Relaxed structures: Pnma Co2Si(100) on F-43m AlP(110)

5 cells of Co2Si(100) on 6 of AlP(110), with [011] along [1-10]; the film is strained by +2.0% and −2.8% in the plane and +0.6% along its normal. The learned potential PET-MAD placed the film on the substrate, for up to three pairs of terminations. DFT then relaxed up to 6 Å on each side of the interface, with the rest of the substrate held and the rest of the film rigid, and the same atoms of each slab alone.

The strained slab of Pnma Co2Si(100) alone (100 Co and 50 Si atoms), relaxed in r2SCAN+rVV10:
150
Lattice="7.7267 0 0 0 16.3908 0 0 0 25.6" pbc="T T F"
Co 6.717 1.733 7.286
Co 5.172 5.011 7.286
Co 3.627 8.29 7.286
Co 2.081 11.568 7.286
Co 0.536 14.846 7.286
Si 0.951 2.782 7.396
Si 7.133 6.06 7.396
Si 5.587 9.338 7.396
Si 4.041 12.616 7.396
Si 2.497 15.894 7.396
Si 4.897 2.838 7.845
Si 3.352 6.116 7.845
Si 1.806 9.394 7.845
Si 0.261 12.672 7.845
Si 6.442 15.951 7.845
Co 2.837 1.719 8.026
Co 1.292 4.997 8.026
Co 7.473 8.275 8.026
Co 5.928 11.554 8.026
Co 4.382 14.831 8.026
Co 0.774 0.629 8.528
Co 6.955 3.907 8.528
Co 5.41 7.185 8.528
Co 3.865 10.463 8.527
Co 2.319 13.741 8.528
Co 4.901 0.795 8.885
Co 3.355 4.073 8.885
Co 1.81 7.351 8.885
Co 0.264 10.629 8.885
Co 6.446 13.907 8.886
Si 6.928 1.851 9.63
Co 1.258 2.955 9.63
Si 5.382 5.129 9.63
Co 7.44 6.233 9.63
Si 3.837 8.408 9.63
Co 5.894 9.511 9.63
Si 2.292 11.686 9.63
Co 4.349 12.789 9.63
Si 0.746 14.964 9.63
Co 2.804 16.067 9.63
Si 3.101 1.866 10.236
Si 1.555 5.144 10.236
Si 0.01 8.422 10.236
Si 6.191 11.7 10.236
Si 4.646 14.978 10.236
Co 5.13 2.962 10.296
Co 3.585 6.24 10.296
Co 2.04 9.518 10.296
Co 0.495 12.796 10.296
Co 6.676 16.074 10.296
Co 1.069 0.822 10.944
Co 7.251 4.101 10.944
Co 5.705 7.379 10.944
Co 4.16 10.657 10.944
Co 2.615 13.935 10.944
Co 4.579 0.584 11.337
Co 3.034 3.862 11.336
Co 1.488 7.14 11.336
Co 7.67 10.418 11.336
Co 6.125 13.697 11.337
Co 6.703 1.731 11.939
Co 5.158 5.009 11.939
Co 3.613 8.287 11.939
Co 2.067 11.566 11.939
Co 0.522 14.844 11.939
Si 0.997 2.817 12.108
Si 7.178 6.096 12.108
Si 5.633 9.374 12.108
Si 4.088 12.652 12.108
Si 2.542 15.93 12.108
Si 4.868 2.828 12.583
Si 3.323 6.106 12.583
Si 1.778 9.384 12.583
Si 0.232 12.662 12.583
Si 6.414 15.94 12.583
Co 2.836 1.721 12.716
Co 1.29 4.999 12.716
Co 7.472 8.277 12.716
Co 5.927 11.556 12.716
Co 4.381 14.834 12.716
Co 0.701 0.585 13.358
Co 6.883 3.863 13.358
Co 5.337 7.141 13.358
Co 3.792 10.419 13.358
Co 2.247 13.698 13.358
Co 4.956 0.837 13.72
Co 3.411 4.115 13.72
Co 1.866 7.393 13.72
Co 0.32 10.672 13.72
Co 6.502 13.95 13.72
Co 1.254 2.958 14.361
Co 7.436 6.236 14.361
Co 5.89 9.514 14.361
Co 4.345 12.792 14.361
Co 2.8 16.07 14.361
Si 6.964 1.868 14.524
Si 5.418 5.146 14.524
Si 3.873 8.425 14.524
Si 2.328 11.703 14.524
Si 0.782 14.981 14.524
Si 3.1 1.868 14.941
Si 1.555 5.146 14.941
Si 0.01 8.424 14.941
Si 6.191 11.702 14.941
Si 4.646 14.98 14.941
Co 5.133 2.971 15.162
Co 3.588 6.25 15.162
Co 2.042 9.528 15.162
Co 0.497 12.806 15.162
Co 6.679 16.084 15.162
Co 1.096 0.831 15.78
Co 7.277 4.109 15.78
Co 5.732 7.387 15.78
Co 4.187 10.665 15.78
Co 2.641 13.943 15.78
Co 4.575 0.592 16.069
Co 3.03 3.87 16.069
Co 1.484 7.148 16.069
Co 7.666 10.426 16.069
Co 6.12 13.704 16.069
Co 6.677 1.724 16.786
Co 5.132 5.002 16.786
Co 3.587 8.28 16.786
Co 2.041 11.558 16.786
Co 0.496 14.836 16.786
Co 2.871 1.77 17.277
Si 0.948 2.816 17.276
Co 1.326 5.048 17.277
Si 7.129 6.095 17.276
Co 7.507 8.326 17.277
Si 5.584 9.373 17.276
Co 5.962 11.604 17.277
Si 4.038 12.651 17.276
Co 4.416 14.883 17.277
Si 2.493 15.929 17.276
Si 4.918 2.86 17.532
Si 3.373 6.138 17.532
Si 1.827 9.417 17.532
Si 0.282 12.695 17.532
Si 6.463 15.973 17.532
Co 0.722 0.649 18.078
Co 6.904 3.927 18.078
Co 5.358 7.205 18.078
Co 3.813 10.484 18.078
Co 2.268 13.762 18.078
Co 4.658 0.683 18.319
Co 3.112 3.962 18.319
Co 1.567 7.24 18.319
Co 0.021 10.518 18.319
Co 6.203 13.796 18.319
